Relaxed surfaces of MnP2Cu3 (R-3m)

Miller indices refer to the conventional cell with roughly a = 3.9 Å, c = 21.4 Å. A slab's termination, or an adsorbate's site, needn't be the most stable one. Unless it was free, the lattice is the bulk crystal's, which may come from another functional.

A (01-15) slab (48 Cu, 16 Mn and 32 P atoms), relaxed in r2SCAN with the first 44 atoms held:
96
Lattice="7.5409 0 0 0 18.2319 0 0 0 24.7583" pbc="T T F"
Cu 1.885 4.917 10.564
Cu 5.656 4.917 10.564
Cu 0 14.033 10.564
Cu 3.77 14.033 10.564
P 0 0.139 11.079
P 3.77 0.139 11.079
Mn 1.885 1.949 11.069
Mn 5.656 1.949 11.069
P 0 3.76 11.06
P 3.77 3.76 11.06
P 1.885 9.255 11.079
P 5.656 9.255 11.079
Mn 0 11.065 11.069
Mn 3.77 11.065 11.069
P 1.885 12.875 11.06
P 5.656 12.875 11.06
Cu 0 8.098 11.575
Cu 3.77 8.098 11.575
Cu 1.885 17.214 11.575
Cu 5.656 17.214 11.575
Cu 0 5.533 12.379
Cu 3.77 5.533 12.379
Cu 1.885 14.649 12.379
Cu 5.656 14.649 12.379
Cu 0 2.968 13.184
Cu 3.77 2.968 13.184
Cu 1.885 12.083 13.184
Cu 5.656 12.083 13.184
Mn 0 0 13.689
Mn 3.77 0 13.689
P 1.885 1.81 13.679
P 5.656 1.81 13.679
P 0 7.306 13.699
P 3.77 7.306 13.699
Mn 1.885 9.116 13.689
Mn 5.656 9.116 13.689
P 0 10.926 13.679
P 3.77 10.926 13.679
P 1.885 16.422 13.699
P 5.656 16.422 13.699
Cu 1.885 6.148 14.194
Cu 5.656 6.148 14.194
Cu 0 15.264 14.194
Cu 3.77 15.264 14.194
Cu 7.532 6.672 8.236
Cu 1.894 15.788 8.236
P 5.683 2.303 8.272
P 1.928 5.627 8.346
P 5.576 5.664 8.334
P 3.743 11.419 8.272
P 7.498 14.743 8.346
P 3.85 14.779 8.334
P 1.898 2.105 8.396
P 7.529 11.221 8.395
Mn 3.772 3.861 8.501
Mn 5.654 12.977 8.501
Mn 7.496 3.977 8.649
Mn 1.93 13.093 8.649
Cu 3.908 1.306 9.135
Cu 7.45 1.333 9.148
Cu 1.977 10.449 9.148
Cu 5.519 10.422 9.135
Cu 7.527 9.029 9.162
Cu 1.9 18.145 9.162
Cu 3.761 6.187 9.719
Cu 5.665 15.303 9.719
Cu 1.749 7.443 9.774
Cu 5.776 7.442 9.786
Cu 0.136 16.559 9.773
Cu 3.65 16.558 9.786
Cu 2.006 3.623 14.972
Cu 5.519 3.623 14.985
Cu 7.532 4.878 15.039
Cu 3.907 12.739 14.985
Cu 7.42 12.739 14.972
Cu 1.894 13.994 15.039
Cu 1.748 0.644 15.623
Cu 5.747 0.617 15.61
Cu 3.756 2.036 15.597
Cu 3.679 9.733 15.61
Cu 0.137 9.76 15.623
Cu 5.67 11.152 15.596
Mn 3.725 7.088 16.11
Mn 5.701 16.204 16.11
Mn 0.002 7.204 16.258
Mn 1.883 16.32 16.258
P 1.806 5.402 16.424
P 5.699 5.438 16.412
P 5.668 8.96 16.363
P 0.079 14.518 16.424
P 3.727 14.554 16.412
P 3.758 18.076 16.363
Cu 3.761 4.393 16.522
P 1.913 8.762 16.486
Cu 5.665 13.509 16.522
P 7.513 17.878 16.486

A (01-18) slab (30 Cu, 10 Mn and 20 P atoms), relaxed in r2SCAN:
60
Lattice="3.7705 0 0 0 22.7424 0 0 0 23.4952" pbc="T T F"
P 0 5.89 7.089
P 0 17.261 7.089
Cu 1.885 4.759 7.438
Cu 1.885 16.131 7.438
Mn 1.885 7.394 7.702
Mn 1.885 18.765 7.702
P 0 9.255 7.891
P 0 20.626 7.891
P 1.885 3.04 8.797
P 1.885 14.411 8.797
Cu 1.885 9.515 9.129
Cu 1.885 20.886 9.129
Cu 1.885 0.825 9.188
Cu 1.885 12.196 9.188
Mn 0 5.049 9.499
Mn 0 16.42 9.499
Cu 0 10.78 9.729
Cu 0 22.151 9.729
Cu 0 2.415 9.849
Cu 0 7.913 9.822
Cu 0 13.786 9.849
Cu 0 19.284 9.822
P 1.885 6.639 10.15
P 1.885 18.01 10.15
Cu 1.885 10.878 11.392
Cu 1.885 22.249 11.392
P 0 0.83 11.54
P 0 12.201 11.54
Mn 1.885 2.5 11.748
Cu 1.885 8.186 11.748
Mn 1.885 13.872 11.748
Cu 1.885 19.557 11.748
P 0 4.171 11.955
P 0 15.542 11.955
Cu 1.885 5.494 12.103
Cu 1.885 16.865 12.103
P 1.885 9.733 13.346
P 1.885 21.104 13.346
Cu 0 2.586 13.646
Cu 0 13.957 13.646
Cu 0 8.459 13.673
Cu 0 19.831 13.673
Cu 0 5.592 13.767
Cu 0 16.964 13.767
Mn 0 11.323 13.996
Mn 0 22.694 13.996
Cu 1.885 4.176 14.307
Cu 1.885 15.547 14.307
Cu 1.885 6.857 14.366
Cu 1.885 18.228 14.366
P 1.885 1.961 14.698
P 1.885 13.332 14.698
P 0 7.117 15.604
P 0 18.489 15.604
Mn 1.885 8.978 15.794
Mn 1.885 20.349 15.794
Cu 1.885 0.241 16.057
Cu 1.885 11.613 16.057
P 0 10.482 16.407
P 0 21.854 16.407
